Relaxed structures: Ca2MnI6

In Ca2MnI6, every I atom was replaced by Cl or Br. Each began in the structure of Ca2MnI6, and the atoms and the lattice relaxed within its symmetry.

Ca2MnI6 (R-3), spin-polarized, relaxed in rev-vdW-DF2 (VASP):
{"group": "R-3", "cell": {"a": 7.528, "c": 20.658}, "sites": [["Ca", "6c", 0, 0, 0.332], ["I", "18f", 0.0033, 0.3148, 0.0839], ["Mn", "3a", 0, 0, 0]]}

Ca2MnI6 (R-3), spin-polarized, relaxed in LDA (GPAW):
{"group": "R-3", "cell": {"a": 7.36, "c": 20.071}, "sites": [["Ca", "6c", 0, 0, 0.3316], ["I", "18f", 0.0043, 0.6904, 0.0849], ["Mn", "3a", 0, 0, 0]]}

Ca2MnI6 (R-3), spin-polarized, relaxed in BEEF-vdW (VASP):
{"group": "R-3", "cell": {"a": 7.738, "c": 22.027}, "sites": [["Ca", "6c", 0, 0, 0.3328], ["I", "18f", 0.0014, 0.6869, 0.079], ["Mn", "3a", 0, 0, 0]]}

Ca2MnCl6 (R-3), spin-polarized, relaxed in rev-vdW-DF2 (VASP):
{"group": "R-3", "cell": {"a": 6.8, "c": 17.281}, "sites": [["Ca", "6c", 0, 0, 0.3292], ["Cl", "18f", 0.0076, 0.6914, 0.0816], ["Mn", "3a", 0, 0, 0]]}

Ca2MnCl6 (R-3), spin-polarized, relaxed in LDA (GPAW):
{"group": "R-3", "cell": {"a": 6.645, "c": 16.636}, "sites": [["Ca", "6c", 0, 0, 0.3263], ["Cl", "18f", 0.013, 0.3174, 0.0834], ["Mn", "3a", 0, 0, 0]]}

Ca2MnCl6 (R-3), spin-polarized, relaxed in BEEF-vdW (VASP):
{"group": "R-3", "cell": {"a": 6.958, "c": 18.178}, "sites": [["Ca", "6c", 0, 0, 0.3312], ["Cl", "18f", 0.0039, 0.3157, 0.0777], ["Mn", "3a", 0, 0, 0]]}

Ca2MnBr6 (R-3), spin-polarized, relaxed in rev-vdW-DF2 (VASP):
{"group": "R-3", "cell": {"a": 7.078, "c": 18.768}, "sites": [["Br", "18f", 0.0043, 0.6892, 0.0829], ["Ca", "6c", 0, 0, 0.3313], ["Mn", "3a", 0, 0, 0]]}

Ca2MnBr6 (R-3), spin-polarized, relaxed in LDA (GPAW):
{"group": "R-3", "cell": {"a": 6.915, "c": 18.195}, "sites": [["Br", "18f", 0.0062, 0.3146, 0.0842], ["Ca", "6c", 0, 0, 0.3305], ["Mn", "3a", 0, 0, 0]]}

Ca2MnBr6 (R-3), spin-polarized, relaxed in BEEF-vdW (VASP):
{"group": "R-3", "cell": {"a": 7.261, "c": 19.852}, "sites": [["Br", "18f", 0.0022, 0.6872, 0.0785], ["Ca", "6c", 0, 0, 0.3323], ["Mn", "3a", 0, 0, 0]]}
